Relaxed crystal structures

BaSn2O3 (C2/c), relaxed in r2SCAN:
{"group": "C2/c", "cell": {"a": 5.69, "b": 10.82, "c": 8.152, "beta": 90.81}, "sites": [["Ba", "4e", 0, 0.0125, 0.25], ["Sn", "8f", 0.0063, 0.3238, 0.5066], ["O", "4e", 0, 0.6285, 0.25], ["O", "8f", 0.1341, 0.1418, 0.5189]]}

HgCd2O3 (R-3m), relaxed in r2SCAN:
{"group": "R-3m", "cell": {"a": 3.42, "c": 26.827}, "sites": [["Hg", "3a", 0, 0, 0], ["Cd", "6c", 0, 0, 0.2161], ["O", "3b", 0, 0, 0.5], ["O", "6c", 0, 0, 0.0736]]}

HgCd2O3 (C2/m), relaxed in r2SCAN:
{"group": "C2/m", "cell": {"a": 5.902, "b": 3.407, "c": 9.149, "beta": 106.15}, "sites": [["Hg", "2a", 0, 0, 0], ["Cd", "4i", 0.6011, 0, 0.3489], ["O", "2c", 0, 0, 0.5], ["O", "4i", 0.2072, 0, 0.2126]]}

Ba2PbO3 (P-1), relaxed in r2SCAN:
{"group": "P-1", "cell": {"a": 5.896, "b": 6.579, "c": 7.257, "alpha": 89.53, "beta": 106.11, "gamma": 95.79}, "sites": [["Ba", "2i", 0.104, 0.2623, 0.123], ["Ba", "2i", 0.195, 0.7877, 0.504], ["Pb", "2i", 0.4034, 0.2857, 0.7708], ["O", "2i", 0.1239, 0.4859, 0.7526], ["O", "2i", 0.1427, 0.0382, 0.8001], ["O", "2i", 0.3382, 0.2099, 0.4671]]}

Ba2PbO3 (P21/c), relaxed in r2SCAN:
{"group": "P2_1/c", "cell": {"a": 5.685, "b": 11.276, "c": 7.872, "beta": 91.5}, "sites": [["Ba", "4e", 0.255, 0.2653, 0.0779], ["Ba", "4e", 0.2518, 0.9191, 0.1498], ["Pb", "4e", 0.2442, 0.5865, 0.181], ["O", "4e", 0.6223, 0.6114, 0.1878], ["O", "4e", 0.2084, 0.7264, 0.375], ["O", "4e", 0.2537, 0.4263, 0.368]]}
